Relaxed structures: Pm-3m NbO(100) on Pm-3m Ti3InN(100)

1 cell of NbO(100) on 1 of Ti3InN(100), with [001] along [010]; the film is strained by −0.7% and −0.7% in the plane and +0.4% along its normal. The learned potential PET-MAD placed the film on the substrate, for up to three pairs of terminations. DFT then relaxed up to 6 Å on each side of the interface, with the rest of the substrate held and the rest of the film rigid, and the same atoms of each slab alone.

The interface (3 In, 3 N, 9 Nb, 9 O and 9 Ti atoms), relaxed in r2SCAN+rVV10:
33
Lattice="4.1785 0 0 0 4.1785 0 0 0 38.4" pbc="T T F"
In 4.177 4.176 7.585
Ti 2.088 2.089 7.773
Ti 2.091 0.002 9.706
Ti 4.174 2.088 9.702
N 2.086 2.091 9.825
In 0.001 0.003 11.851
Ti 2.092 2.092 11.862
Ti 2.092 0.004 13.929
Ti 0.002 2.093 13.927
N 2.091 2.093 13.956
Ti 2.092 2.093 16.032
In 0.002 0.004 16.058
N 2.091 2.093 18.056
Ti 2.091 0.004 18.248
Ti 0.002 2.093 18.246
Nb 2.092 2.092 20.237
Nb 0.002 0.004 20.291
O 2.091 0.003 20.386
O 0.002 0.003 22.43
Nb 0.003 2.093 22.368
O 2.092 2.093 22.405
Nb 0.002 0.004 24.514
O 2.091 0.003 24.459
Nb 2.091 2.092 24.508
Nb 0.004 2.095 26.547
O 4.175 0.007 26.619
O 2.092 2.088 26.619
O 2.092 0.003 28.64
Nb 2.09 2.092 28.817
Nb 0.004 4.164 28.817
Nb 0.005 2.099 30.716
O 0.001 0.002 30.847
O 2.089 2.089 30.845

The slab of Pm-3m Ti3InN(100) alone (3 In, 3 N and 9 Ti atoms), relaxed in r2SCAN+rVV10:
15
Lattice="4.1785 0 0 0 4.1785 0 0 0 24" pbc="T T F"
In 4.177 4.176 6.666
Ti 2.088 2.089 6.854
Ti 2.091 0.002 8.787
Ti 4.174 2.088 8.783
N 2.086 2.091 8.907
In 0.001 0.003 10.933
Ti 2.092 2.092 10.944
Ti 2.092 0.002 13.001
Ti 0.002 2.091 13.001
N 2.091 2.092 13.031
In 0.002 0.002 15.088
Ti 2.092 2.091 15.098
Ti 2.091 0.001 17.05
Ti 0.002 2.091 17.051
N 2.091 2.09 17.324

The strained slab of Pm-3m NbO(100) alone (9 Nb and 9 O atoms), relaxed in r2SCAN+rVV10:
18
Lattice="4.1785 0 0 0 4.1785 0 0 0 25.6" pbc="T T F"
O 2.094 0.008 7.454
Nb 2.093 2.095 7.848
Nb 0.004 4.176 7.847
Nb 0.004 2.094 9.797
O 0.003 0.005 9.893
O 2.094 2.088 9.893
O 2.094 0.002 11.924
Nb 0.004 0.001 12.043
Nb 2.092 2.091 12.043
O 4.177 0.005 14.133
Nb 0.006 2.093 14.061
O 2.094 2.087 14.133
O 2.094 0.001 16.153
Nb 2.091 2.091 16.331
Nb 0.006 4.163 16.331
Nb 0.007 2.097 18.229
O 0.002 0.001 18.361
O 2.091 2.087 18.358
